Relaxed crystal structures

TbVO4 (I41/amd), relaxed in PBE:
{"group": "I4_1/amd", "origin": 2, "cell": {"a": 7.229, "c": 6.326}, "sites": [["Tb", "4a", 0, 0.75, 0.125], ["V", "4b", 0, 0.25, 0.375], ["O", "16h", 0, 0.0669, 0.2015]]}

Pb3V2O8 (R-3m), relaxed in PBE:
{"group": "R-3m", "cell": {"a": 5.79, "c": 20.228}, "sites": [["Pb", "3a", 0, 0, 0], ["Pb", "6c", 0, 0, 0.2013], ["V", "6c", 0, 0, 0.4044], ["O", "6c", 0, 0, 0.3205], ["O", "18h", 0.1634, 0.8366, 0.5675]]}

Tl3VO4 (P63), relaxed in PBE:
{"group": "P6_3", "cell": {"a": 9.357, "c": 5.47}, "sites": [["Tl", "6c", 0.3928, 0.285, 0.25], ["V", "2b", "1/3", "2/3", 0.222], ["O", "2b", "1/3", "2/3", 0.5418], ["O", "6c", 0.4285, 0.5628, 0.1105]]}

Pb5V2O10 (P1), relaxed in PBE:
{"group": "P1", "cell": {"a": 7.834, "b": 6.103, "c": 7.959, "alpha": 90.18, "beta": 82.12, "gamma": 63.13}, "sites": [["Pb", "1a", 0.238, 0.881, 0.087], ["Pb", "1a", 0.7444, 0.1668, 0.9523], ["Pb", "1a", 0.8063, 0.6439, 0.2185], ["Pb", "1a", 0.1414, 0.4343, 0.8515], ["Pb", "1a", 0.1627, -0.0674, 0.5665], ["V", "1a", 0.3731, 0.3022, 0.2725], ["V", "1a", 0.6474, 0.7083, 0.7775], ["O", "1a", -0.0024, 0.2709, 0.0335], ["O", "1a", -0.0158, 0.7747, 0.0343], ["O", "1a", 0.6132, 0.1464, 0.2759], ["O", "1a", 0.357, 0.3333, 0.0578], ["O", "1a", 0.2722, 0.6, 0.3692], ["O", "1a", 0.2562, 0.128, 0.353], ["O", "1a", 0.4049, 0.8321, 0.7344], ["O", "1a", 0.6194, 0.7066, 1.0013], ["O", "1a", 0.7937, 0.4121, 0.7006], ["O", "1a", 0.7658, 0.8756, 0.7177]]}

Tl4V2O7 (P-3m1), relaxed in PBE:
{"group": "P-3m1", "cell": {"a": 6.076, "c": 7.914}, "sites": [["Tl", "2d", "1/3", "2/3", 0.0906], ["Tl", "2d", "1/3", "2/3", 0.575], ["V", "2c", 0, 0, 0.2292], ["O", "1a", 0, 0, 0], ["O", "6i", 0.1535, 0.8465, 0.2979]]}

Tl3VO4 (R3m), relaxed in PBE:
{"group": "R3m", "cell": {"a": 6.055, "c": 15.914}, "sites": [["Tl", "3a", 0, 0, 0.269], ["Tl", "3a", 0, 0, 0.5206], ["Tl", "3a", 0, 0, 0.7462], ["V", "3a", 0, 0, 0.0026], ["O", "3a", 0, 0, 0.1093], ["O", "9b", 0.843, 0.157, 0.9668]]}
